Relaxed surfaces of Al3NiCu (P3m1)

Miller indices refer to the conventional cell with roughly a = 4.0 Å, c = 5.0 Å. A slab's termination, or an adsorbate's site, needn't be the most stable one. Unless it was free, the lattice is the bulk crystal's, which may come from another functional.

A (11-20) slab (18 Al, 6 Cu and 6 Ni atoms), relaxed in r2SCAN:
30
Lattice="4.8812 0 0 0 7.0447 0 0 0 24.3082" pbc="T T F"
Al 3.12 4.703 7.013
Al 0.137 7.021 6.985
Al 1.677 2.429 7.07
Cu 4.15 2.365 7.088
Ni 0.658 4.686 7.17
Al 3.101 1.168 9.027
Ni 0.667 1.148 9.13
Al 0.101 3.513 9.11
Al 1.675 5.866 9.054
Cu 4.122 5.89 9.131
Al 1.678 2.333 11.115
Cu 4.115 2.341 11.136
Ni 0.664 4.684 11.146
Al 3.091 4.699 11.127
Al 0.139 7.034 11.141
Ni 0.664 1.162 13.162
Al 3.091 1.177 13.181
Al 0.139 3.511 13.167
Al 1.678 5.855 13.193
Cu 4.115 5.863 13.172
Cu 4.122 2.368 15.177
Ni 0.667 4.671 15.178
Al 0.101 7.035 15.199
Al 1.675 2.344 15.254
Al 3.101 4.691 15.281
Ni 0.658 1.164 17.138
Cu 4.15 5.888 17.22
Al 1.677 5.951 17.238
Al 3.12 1.181 17.295
Al 0.137 3.499 17.324

A (01-11) slab (15 Al, 5 Cu and 5 Ni atoms), relaxed in r2SCAN with the first 9 atoms held:
25
Lattice="4.0673 0 0 -2.0336 6.0194 0 0 0 27.352" pbc="T T F"
Ni 0 3.293 11.349
Al 2.034 4.795 11.713
Al 0 1.306 12.783
Cu 2.034 2.816 13.141
Al 0 4.227 13.571
Ni 2.034 5.354 14.205
Al 2.034 0.837 14.569
Al 2.034 3.368 15.639
Cu 0 4.878 15.997
Al 2.034 3.386 7.31
Cu 0 4.817 7.509
Al 0 0.16 7.742
Ni 2.034 1.243 8.477
Al 0 2.715 8.831
Al 0 5.28 9.934
Cu 0 0.758 10.282
Al 2.034 2.178 10.678
Al 0 0.252 16.462
Ni 2.034 1.393 17.043
Al 0 2.881 17.434
Al 0 5.457 18.504
Cu 0 0.903 18.893
Al 2.034 2.169 19.426
Ni 0 3.426 19.748
Al 2.034 4.716 20.039

A (01-12) slab (18 Al, 6 Cu and 6 Ni atoms), relaxed in r2SCAN with the first 10 atoms held:
30
Lattice="4.0673 0 0 0 8.5705 0 0 0 24.4005" pbc="T T F"
Al 0 0.105 11.147
Cu 2.034 4.391 11.147
Al 0 5.864 11.082
Al 0 2.848 11.312
Ni 2.034 7.138 11.305
Al 2.034 0.189 13.088
Al 2.034 3.001 13.153
Cu 0 7.286 13.153
Ni 0 1.463 13.311
Al 2.034 5.743 13.318
Al 0 0.088 6.965
Al 0 2.888 7.057
Cu 2.034 7.279 7.172
Al 0 5.719 7.289
Ni 2.034 1.316 7.38
Al 2.034 3.013 8.985
Al 2.034 5.785 9.11
Cu 0 1.523 9.15
Ni 0 4.256 9.314
Al 2.034 8.562 9.326
Cu 2.034 1.582 15.139
Al 0 3.033 15.182
Al 0 5.847 15.181
Ni 2.034 4.341 15.283
Al 0 0.068 15.351
Al 2.034 0.072 17.216
Cu 0 4.458 17.177
Ni 0 7.157 17.183
Al 2.034 2.877 17.34
Al 2.034 5.89 17.277

A (10-10) slab (12 Al, 4 Cu and 4 Ni atoms), relaxed in r2SCAN with the first 7 atoms held:
20
Lattice="4.0673 0 0 0 4.8812 0 0 0 27.0553" pbc="T T F"
Ni 0 0.672 11.766
Al 0 3.103 11.766
Al 2.034 1.677 12.941
Cu 2.034 4.118 12.941
Al 0 0.129 14.115
Ni 2.034 0.672 15.289
Al 2.034 3.103 15.289
Al 0 0.349 7.111
Ni 2.034 0.621 8.216
Al 2.034 3.061 8.181
Cu 0 4.109 9.402
Al 0 1.679 9.455
Al 2.034 0.099 10.574
Cu 0 4.119 16.45
Al 0 1.684 16.526
Al 2.034 0.099 17.607
Ni 0 0.684 18.818
Al 0 3.146 18.922
Al 2.034 1.69 19.795
Cu 2.034 4.148 19.854

A (31-40) slab (33 Al, 11 Cu and 11 Ni atoms), relaxed in r2SCAN with the first 22 atoms held:
55
Lattice="4.8812 0 0 0 14.6648 0 0 0 25.2118" pbc="T T F"
Ni 0.672 9.589 10.652
Al 3.103 9.589 10.652
Al 0.129 1.128 10.978
Al 1.677 7.332 11.303
Cu 4.118 7.332 11.303
Ni 0.672 13.537 11.629
Al 3.103 13.537 11.629
Al 0.129 5.076 11.955
Al 1.677 11.281 12.28
Cu 4.118 11.281 12.28
Ni 0.672 2.82 12.606
Al 3.103 2.82 12.606
Al 0.129 9.024 12.932
Al 1.677 0.564 13.257
Cu 4.118 0.564 13.257
Ni 0.672 6.768 13.583
Al 3.103 6.768 13.583
Al 0.129 12.973 13.908
Al 1.677 4.512 14.234
Cu 4.118 4.512 14.234
Ni 0.672 10.717 14.56
Al 3.103 10.717 14.56
Al 0.351 14.602 7.12
Al 3.142 12.417 7.674
Ni 0.69 12.413 7.823
Al 0.36 3.935 8.101
Al 1.708 10.23 8.365
Cu 4.164 10.176 8.399
Ni 0.624 1.691 8.681
Al 3.069 1.702 8.654
Al 0.141 7.891 8.956
Al 1.697 14.073 9.377
Cu 4.123 14.136 9.384
Al 3.058 5.649 9.602
Ni 0.61 5.658 9.654
Al 0.105 11.85 10.006
Cu 4.114 3.391 10.325
Al 1.682 3.379 10.368
Al 0.117 2.264 14.848
Al 1.673 8.478 15.247
Cu 4.117 8.494 15.171
Ni 0.685 14.657 15.544
Al 3.141 14.603 15.633
Al 0.076 6.221 15.805
Al 1.684 12.422 16.164
Cu 4.152 12.378 16.153
Ni 0.677 3.964 16.506
Al 3.136 3.977 16.656
Al 0.124 10.17 16.943
Cu 4.146 1.741 17.014
Al 1.698 1.754 16.952
Ni 0.638 7.909 17.376
Al 3.093 8.056 17.567
Al 1.677 5.795 17.928
Cu 4.12 5.813 17.992

A (01-13) slab (21 Al, 7 Cu and 7 Ni atoms), relaxed in r2SCAN with the first 13 atoms held:
35
Lattice="4.0673 0 0 -2.0336 11.64 0 0 0 24.1695" pbc="T T F"
Al 0 6.449 10.445
Ni 2.034 7.743 10.444
Cu 2.034 5.009 10.762
Al 0 3.518 11.191
Al 0 0.788 11.501
Al 2.034 9.647 11.922
Ni 0 10.941 11.921
Cu 0 8.207 12.239
Al 2.034 6.716 12.668
Al 2.034 3.986 12.978
Al 2.034 1.205 13.399
Ni 0 2.498 13.398
Cu 2.034 11.405 13.716
Al 0 2.734 7.098
Al 0 0.024 7.388
Ni 2.034 1.328 7.578
Cu 0 10.36 7.825
Al 2.034 8.839 8.19
Al 2.034 6.096 8.473
Al 2.034 3.346 8.786
Ni 0 4.554 9
Cu 0 1.832 9.337
Al 2.034 0.372 9.731
Al 0 9.222 9.985
Al 0 9.935 14.176
Al 0 7.141 14.483
Ni 2.033 5.693 14.798
Al 0 4.333 15.001
Cu 2.033 2.897 15.226
Al 0 1.4 15.676
Al 2.033 10.293 16.02
Ni 0 8.797 16.231
Al 2.033 7.581 16.535
Cu 0 6.146 16.697
Al 2.033 4.714 16.993
